Relaxed structures from a DFT study of SiMe2Cl2 adsorbed on bare Rh(111)

They can include metastable forms and reference structures, such as a clean host or a free molecule. Learned potentials proposed many of the starting structures, and made any amorphous part.

A slab (C2Cl2H6Rh64Si), relaxed in r2SCAN+rVV10 with the first 32 atoms held:
75
Lattice="10.7142 0 0 -5.3571 9.2788 0 0 0 27" pbc="T T F"
Rh 0 1.546 5
Rh 2.679 1.546 5
Rh 5.357 1.546 5
Rh 8.036 1.546 5
Rh -1.339 3.866 5
Rh 1.339 3.866 5
Rh 4.018 3.866 5
Rh 6.696 3.866 5
Rh -2.679 6.186 5
Rh 0 6.186 5
Rh 2.679 6.186 5
Rh 5.357 6.186 5
Rh -4.018 8.506 5
Rh -1.339 8.506 5
Rh 1.339 8.506 5
Rh 4.018 8.506 5
Rh 1.339 0.773 7.187
Rh 4.018 0.773 7.187
Rh 6.696 0.773 7.187
Rh 9.375 0.773 7.187
Rh 0 3.093 7.187
Rh 2.679 3.093 7.187
Rh 5.357 3.093 7.187
Rh 8.036 3.093 7.187
Rh -1.339 5.413 7.187
Rh 1.339 5.413 7.187
Rh 4.018 5.413 7.187
Rh 6.696 5.413 7.187
Rh -2.679 7.732 7.187
Rh 0 7.732 7.187
Rh 2.679 7.732 7.187
Rh 5.357 7.732 7.187
Rh -0.004 0.011 9.349
Rh 2.672 0.011 9.348
Rh 5.35 0.003 9.332
Rh 8.032 0.003 9.332
Rh -1.34 2.321 9.343
Rh 4.01 2.322 9.344
Rh 6.692 2.323 9.329
Rh -0.003 4.639 9.331
Rh 2.672 4.639 9.331
Rh 5.352 4.641 9.331
Rh 8.033 4.641 9.33
Rh -1.345 6.965 9.333
Rh 1.334 6.962 9.335
Rh 4.013 6.964 9.333
Rh 6.691 6.965 9.331
Rh 1.334 2.317 9.369
Rh 5.368 1.55 11.479
Rh 8.008 1.55 11.479
Rh -1.356 3.888 11.482
Rh 1.331 3.895 11.481
Rh 4.017 3.885 11.481
Rh 6.688 3.874 11.488
Rh -2.686 6.187 11.486
Rh -0.008 6.192 11.489
Rh 2.67 6.192 11.491
Rh 5.348 6.188 11.489
Rh -4.025 8.489 11.48
Rh -1.336 8.494 11.485
Rh 1.332 8.507 11.49
Rh 4 8.496 11.483
Rh -0.025 1.548 11.557
Rh 2.689 1.548 11.554
H -4.028 7.994 13.923
Cl -0.344 1.672 14.132
Cl 2.988 1.676 14.139
C -4.033 8.326 14.971
Si 1.321 0.88 15.101
H 5.79 7.912 15.448
H -3.143 7.915 15.454
C 1.317 1.558 16.819
H 1.314 2.648 16.805
H 0.431 1.214 17.357
H 2.203 1.218 17.359

A slab (C2Cl2H6Rh64Si), relaxed in r2SCAN+rVV10 with the first 32 atoms held:
75
Lattice="10.7142 0 0 -5.3571 9.2788 0 0 0 27" pbc="T T F"
Rh 0 1.546 5
Rh 2.679 1.546 5
Rh 5.357 1.546 5
Rh 8.036 1.546 5
Rh -1.339 3.866 5
Rh 1.339 3.866 5
Rh 4.018 3.866 5
Rh 6.696 3.866 5
Rh -2.679 6.186 5
Rh 0 6.186 5
Rh 2.679 6.186 5
Rh 5.357 6.186 5
Rh -4.018 8.506 5
Rh -1.339 8.506 5
Rh 1.339 8.506 5
Rh 4.018 8.506 5
Rh 1.339 0.773 7.187
Rh 4.018 0.773 7.187
Rh 6.696 0.773 7.187
Rh 9.375 0.773 7.187
Rh 0 3.093 7.187
Rh 2.679 3.093 7.187
Rh 5.357 3.093 7.187
Rh 8.036 3.093 7.187
Rh -1.339 5.413 7.187
Rh 1.339 5.413 7.187
Rh 4.018 5.413 7.187
Rh 6.696 5.413 7.187
Rh -2.679 7.732 7.187
Rh 0 7.732 7.187
Rh 2.679 7.732 7.187
Rh 5.357 7.732 7.187
Rh 5.348 0.002 9.335
Rh 8.035 0.002 9.334
Rh 1.335 2.319 9.335
Rh 4.012 2.321 9.332
Rh 6.692 2.322 9.333
Rh 9.372 2.32 9.333
Rh -0.004 4.642 9.335
Rh 2.673 4.642 9.335
Rh 5.353 4.644 9.333
Rh 8.03 4.644 9.334
Rh -4.023 6.966 9.35
Rh -1.347 6.963 9.334
Rh 1.334 6.962 9.336
Rh 4.015 6.963 9.334
Rh -5.355 9.277 9.355
Rh -2.692 9.276 9.356
Rh -0.017 1.568 11.49
Rh 2.678 1.564 11.486
Rh 5.354 1.552 11.488
Rh 8.023 1.553 11.488
Rh -1.348 3.873 11.487
Rh 1.332 3.878 11.489
Rh 4.01 3.873 11.489
Rh 6.688 3.868 11.49
Rh -2.675 6.175 11.484
Rh -0.005 6.19 11.491
Rh 2.669 6.19 11.491
Rh 5.339 6.177 11.482
Rh -1.328 8.509 11.486
Rh 1.331 8.511 11.489
Rh 3.99 8.509 11.487
Rh -4.024 8.512 11.577
H -0.228 2.046 13.921
H 2.915 2.016 13.915
Cl -4.05 8.199 14.062
C -0.223 1.619 14.935
C 2.908 1.582 14.927
H 3.772 0.923 15.021
H 9.613 0.981 15.041
Si 1.333 0.683 15.239
H -0.3 2.448 15.643
H 3.012 2.405 15.639
Cl -4.029 9.223 17.154

A slab (C2Cl2H6Rh64Si), relaxed in r2SCAN+rVV10 with the first 32 atoms held:
75
Lattice="10.7142 0 0 -5.3571 9.2788 0 0 0 27" pbc="T T F"
Rh 0 1.546 5
Rh 2.679 1.546 5
Rh 5.357 1.546 5
Rh 8.036 1.546 5
Rh -1.339 3.866 5
Rh 1.339 3.866 5
Rh 4.018 3.866 5
Rh 6.696 3.866 5
Rh -2.679 6.186 5
Rh 0 6.186 5
Rh 2.679 6.186 5
Rh 5.357 6.186 5
Rh -4.018 8.506 5
Rh -1.339 8.506 5
Rh 1.339 8.506 5
Rh 4.018 8.506 5
Rh 1.339 0.773 7.187
Rh 4.018 0.773 7.187
Rh 6.696 0.773 7.187
Rh 9.375 0.773 7.187
Rh 0 3.093 7.187
Rh 2.679 3.093 7.187
Rh 5.357 3.093 7.187
Rh 8.036 3.093 7.187
Rh -1.339 5.413 7.187
Rh 1.339 5.413 7.187
Rh 4.018 5.413 7.187
Rh 6.696 5.413 7.187
Rh -2.679 7.732 7.187
Rh 0 7.732 7.187
Rh 2.679 7.732 7.187
Rh 5.357 7.732 7.187
Rh 8.025 -0.001 9.336
Rh -1.338 2.328 9.333
Rh 1.333 2.324 9.331
Rh 4.011 2.32 9.329
Rh 6.692 2.32 9.329
Rh -0.005 4.647 9.34
Rh 5.353 4.643 9.328
Rh -4.013 6.959 9.334
Rh 1.327 6.961 9.335
Rh 4.006 6.959 9.332
Rh -0.006 9.274 9.342
Rh 0 0.018 9.358
Rh -2.656 4.636 9.357
Rh 2.652 4.635 9.364
Rh -1.34 6.973 9.359
Rh -2.675 9.278 9.354
Rh -0.009 1.499 11.513
Rh 7.998 1.537 11.483
Rh 2.694 1.558 11.476
Rh 5.36 1.576 11.476
Rh -1.384 3.883 11.522
Rh 1.367 3.897 11.529
Rh 4.022 3.877 11.485
Rh 6.674 3.873 11.484
Rh -2.721 6.193 11.496
Rh 2.677 6.195 11.491
Rh 5.344 6.187 11.485
Rh -4.046 8.498 11.484
Rh 1.358 8.511 11.48
Rh 4.007 8.497 11.484
Rh -0.022 6.22 11.579
Rh -1.357 8.54 11.57
Cl 0.014 3.025 13.365
Si -0.493 6.614 13.787
Cl -1.122 8.731 13.988
H -2.902 6.018 14.132
H 1.79 7.223 14.548
C -1.956 5.82 14.65
H -1.833 4.737 14.71
H 1.409 5.536 14.907
C 1.006 6.553 14.905
H -2.038 6.225 15.663
H 0.738 6.828 15.929

A slab (C2Cl2H6Rh64Si), relaxed in rev-vdW-DF2 with the first 32 atoms held:
75
Lattice="10.7806 0 0 -5.3903 9.3363 0 0 0 27.1674" pbc="T T F"
Rh 0 1.556 5.031
Rh 2.696 1.556 5.031
Rh 5.39 1.556 5.031
Rh 8.086 1.556 5.031
Rh -1.347 3.89 5.031
Rh 1.347 3.89 5.031
Rh 4.043 3.89 5.031
Rh 6.737 3.89 5.031
Rh -2.696 6.224 5.031
Rh 0 6.224 5.031
Rh 2.696 6.224 5.031
Rh 5.39 6.224 5.031
Rh -4.043 8.559 5.031
Rh -1.347 8.559 5.031
Rh 1.347 8.559 5.031
Rh 4.043 8.559 5.031
Rh 1.347 0.778 7.232
Rh 4.043 0.778 7.232
Rh 6.737 0.778 7.232
Rh 9.433 0.778 7.232
Rh 0 3.112 7.232
Rh 2.696 3.112 7.232
Rh 5.39 3.112 7.232
Rh 8.086 3.112 7.232
Rh -1.347 5.447 7.232
Rh 1.347 5.447 7.232
Rh 4.043 5.447 7.232
Rh 6.738 5.447 7.232
Rh -2.696 7.78 7.232
Rh 0 7.78 7.232
Rh 2.696 7.78 7.232
Rh 5.39 7.78 7.232
Rh -0.005 0.011 9.408
Rh 2.689 0.011 9.407
Rh 5.383 0.004 9.393
Rh 8.081 0.003 9.393
Rh -1.349 2.336 9.404
Rh 1.342 2.332 9.426
Rh 4.034 2.336 9.404
Rh 6.733 2.338 9.39
Rh -0.004 4.668 9.392
Rh 2.689 4.669 9.392
Rh 5.384 4.671 9.392
Rh 8.081 4.671 9.391
Rh -1.354 7.008 9.394
Rh 1.342 7.006 9.395
Rh 4.037 7.007 9.394
Rh 6.732 7.008 9.392
Rh -0.023 1.557 11.624
Rh 2.704 1.557 11.621
Rh 5.4 1.559 11.553
Rh 8.06 1.559 11.553
Rh -1.363 3.911 11.556
Rh 1.339 3.917 11.554
Rh 4.041 3.908 11.554
Rh 6.729 3.897 11.561
Rh -2.703 6.226 11.56
Rh -0.008 6.23 11.561
Rh 2.687 6.23 11.563
Rh 5.382 6.226 11.562
Rh -4.049 8.543 11.551
Rh -1.345 8.548 11.558
Rh 4.026 8.55 11.555
Rh 1.34 8.56 11.563
H -4.052 8.048 14.047
Cl -0.341 1.681 14.243
Cl 3.002 1.683 14.252
C -4.059 8.377 15.104
Si 1.329 0.885 15.233
H -3.164 7.963 15.593
H 5.821 7.962 15.583
H 1.322 2.676 16.935
C 1.323 1.578 16.956
H 0.429 1.235 17.497
H 2.215 1.237 17.503

A slab (C2Cl2H6Rh64Si), relaxed in vdW-DF2 with the first 32 atoms held:
75
Lattice="11.1738 0 0 -5.5869 9.6768 0 0 0 28.1583" pbc="T T F"
Rh 0 1.612 5.215
Rh 2.794 1.612 5.215
Rh 5.587 1.612 5.215
Rh 8.381 1.612 5.215
Rh -1.396 4.032 5.215
Rh 1.396 4.032 5.215
Rh 4.19 4.032 5.215
Rh 6.983 4.032 5.215
Rh -2.794 6.451 5.215
Rh 0 6.451 5.215
Rh 2.794 6.451 5.215
Rh 5.587 6.451 5.215
Rh -4.19 8.871 5.215
Rh -1.396 8.871 5.215
Rh 1.396 8.871 5.215
Rh 4.19 8.871 5.215
Rh 1.396 0.806 7.495
Rh 4.19 0.806 7.495
Rh 6.983 0.806 7.495
Rh 9.777 0.806 7.495
Rh 0 3.226 7.495
Rh 2.794 3.226 7.495
Rh 5.587 3.226 7.495
Rh 8.381 3.226 7.495
Rh -1.396 5.645 7.495
Rh 1.396 5.645 7.495
Rh 4.19 5.645 7.495
Rh 6.983 5.645 7.495
Rh -2.794 8.064 7.495
Rh 0 8.064 7.495
Rh 2.794 8.064 7.495
Rh 5.587 8.064 7.495
Rh 2.788 0.007 9.74
Rh 5.581 0.003 9.735
Rh 8.375 0.003 9.735
Rh 11.168 0.007 9.74
Rh 1.391 2.419 9.747
Rh 4.183 2.422 9.739
Rh 6.978 2.423 9.733
Rh 9.774 2.422 9.738
Rh -0.005 4.841 9.734
Rh 2.787 4.841 9.734
Rh 5.581 4.841 9.734
Rh 8.375 4.841 9.733
Rh -1.403 7.262 9.735
Rh 1.391 7.261 9.736
Rh 4.184 7.261 9.735
Rh 6.978 7.261 9.732
Rh -0.016 1.617 12.005
Rh 2.792 1.617 12.004
Rh 5.586 1.617 11.979
Rh 8.365 1.617 11.98
Rh -1.408 4.044 11.98
Rh 1.389 4.048 11.979
Rh 4.185 4.043 11.979
Rh 6.975 4.038 11.984
Rh -2.801 6.455 11.983
Rh -0.009 6.457 11.985
Rh 2.785 6.457 11.985
Rh 5.578 6.455 11.983
Rh -4.198 8.865 11.975
Rh -1.4 8.869 11.981
Rh 1.389 8.874 11.985
Rh 4.178 8.87 11.981
H -4.182 8.527 14.739
Cl -0.304 1.75 15.247
Cl 3.088 1.766 15.24
C -4.181 8.731 15.815
Si 1.398 0.893 16.146
H -3.288 8.271 16.247
H 6.107 8.262 16.25
C 1.4 1.368 17.957
H 1.395 2.452 18.074
H 2.291 0.97 18.449
H 0.516 0.961 18.454

A slab (C2Cl2H6Rh64Si), relaxed in rev-vdW-DF2 with the first 32 atoms held:
75
Lattice="10.7806 0 0 -5.3903 9.3363 0 0 0 27.1674" pbc="T T F"
Rh 0 1.556 5.031
Rh 2.696 1.556 5.031
Rh 5.39 1.556 5.031
Rh 8.086 1.556 5.031
Rh -1.347 3.89 5.031
Rh 1.347 3.89 5.031
Rh 4.043 3.89 5.031
Rh 6.737 3.89 5.031
Rh -2.696 6.224 5.031
Rh 0 6.224 5.031
Rh 2.696 6.224 5.031
Rh 5.39 6.224 5.031
Rh -4.043 8.559 5.031
Rh -1.347 8.559 5.031
Rh 1.347 8.559 5.031
Rh 4.043 8.559 5.031
Rh 1.347 0.778 7.232
Rh 4.043 0.778 7.232
Rh 6.737 0.778 7.232
Rh 9.433 0.778 7.232
Rh 0 3.112 7.232
Rh 2.696 3.112 7.232
Rh 5.39 3.112 7.232
Rh 8.086 3.112 7.232
Rh -1.347 5.447 7.232
Rh 1.347 5.447 7.232
Rh 4.043 5.447 7.232
Rh 6.738 5.447 7.232
Rh -2.696 7.78 7.232
Rh 0 7.78 7.232
Rh 2.696 7.78 7.232
Rh 5.39 7.78 7.232
Rh 1.348 2.34 9.39
Rh 4.041 2.331 9.398
Rh 6.734 2.331 9.388
Rh 9.425 2.333 9.392
Rh -2.699 4.688 9.418
Rh -0.001 4.679 9.395
Rh 2.69 4.681 9.412
Rh 5.384 4.674 9.391
Rh -1.346 7.006 9.396
Rh 1.347 7.005 9.416
Rh 4.028 7.001 9.409
Rh 6.733 7.006 9.395
Rh -5.384 9.327 9.415
Rh -2.694 9.334 9.398
Rh -0.015 9.325 9.423
Rh 2.688 9.333 9.392
Rh -0.011 1.577 11.555
Rh 2.688 1.594 11.559
Rh 5.391 1.565 11.561
Rh 8.08 1.573 11.557
Rh -1.35 3.882 11.56
Rh 1.333 3.881 11.554
Rh 4.05 3.877 11.555
Rh 6.731 3.882 11.556
Rh -2.701 6.182 11.591
Rh 0.001 6.205 11.559
Rh 2.698 6.213 11.644
Rh 5.373 6.204 11.551
Rh -4.094 8.593 11.591
Rh -1.324 8.584 11.593
Rh 4.044 8.579 11.551
Rh 1.361 8.577 11.657
Cl -2.768 7.784 13.426
Si 1.825 8.361 13.904
Cl 2.681 6.301 14.088
H 4.152 9.27 14.242
C 8.566 0.036 14.743
H 8.293 1.104 14.724
H -0.305 7.417 14.812
C 0.372 8.235 15.09
H -0.2 9.175 15.076
H 3.281 9.051 15.792
H 0.745 8.06 16.112

A slab (C2Cl2H6Rh64Si), relaxed in vdW-DF2 with the first 32 atoms held:
75
Lattice="11.1738 0 0 -5.5869 9.6768 0 0 0 28.1583" pbc="T T F"
Rh 0 1.612 5.215
Rh 2.794 1.612 5.215
Rh 5.587 1.612 5.215
Rh 8.381 1.612 5.215
Rh -1.396 4.032 5.215
Rh 1.396 4.032 5.215
Rh 4.19 4.032 5.215
Rh 6.983 4.032 5.215
Rh -2.794 6.451 5.215
Rh 0 6.451 5.215
Rh 2.794 6.451 5.215
Rh 5.587 6.451 5.215
Rh -4.19 8.871 5.215
Rh -1.396 8.871 5.215
Rh 1.396 8.871 5.215
Rh 4.19 8.871 5.215
Rh 1.396 0.806 7.495
Rh 4.19 0.806 7.495
Rh 6.983 0.806 7.495
Rh 9.777 0.806 7.495
Rh 0 3.226 7.495
Rh 2.794 3.226 7.495
Rh 5.587 3.226 7.495
Rh 8.381 3.226 7.495
Rh -1.396 5.645 7.495
Rh 1.396 5.645 7.495
Rh 4.19 5.645 7.495
Rh 6.983 5.645 7.495
Rh -2.794 8.064 7.495
Rh 0 8.064 7.495
Rh 2.794 8.064 7.495
Rh 5.587 8.064 7.495
Rh 1.399 2.425 9.726
Rh 4.189 2.414 9.737
Rh 6.981 2.413 9.721
Rh 9.769 2.416 9.729
Rh 5.58 4.843 9.727
Rh 0.002 4.851 9.733
Rh -1.394 7.263 9.731
Rh 4.173 7.255 9.744
Rh 6.98 7.263 9.732
Rh -2.79 9.674 9.737
Rh 2.781 9.668 9.732
Rh -2.796 4.863 9.765
Rh 2.788 4.858 9.757
Rh 1.396 7.268 9.761
Rh -5.575 9.664 9.761
Rh -0.012 9.658 9.774
Rh -0.012 1.637 11.976
Rh 5.597 1.617 11.982
Rh 8.373 1.627 11.968
Rh 2.787 1.655 11.974
Rh -1.397 4.02 11.984
Rh 1.382 4.021 11.971
Rh 4.198 4.014 11.973
Rh 6.976 4.019 11.974
Rh -2.8 6.392 12.012
Rh 0 6.433 11.967
Rh 5.565 6.424 11.96
Rh -4.256 8.913 12.015
Rh -1.36 8.903 12.008
Rh 4.189 8.891 11.956
Rh 2.797 6.444 12.075
Rh 1.416 8.89 12.187
Cl -2.92 8.06 13.955
Si 1.74 8.641 14.5
Cl 2.792 6.631 14.659
H 9.532 0.114 14.929
H -0.363 7.516 15.298
C 8.547 0.108 15.4
H 8.159 1.132 15.386
C 0.251 8.351 15.635
H -0.378 9.246 15.657
H 3.069 9.468 16.442
H 0.602 8.145 16.65
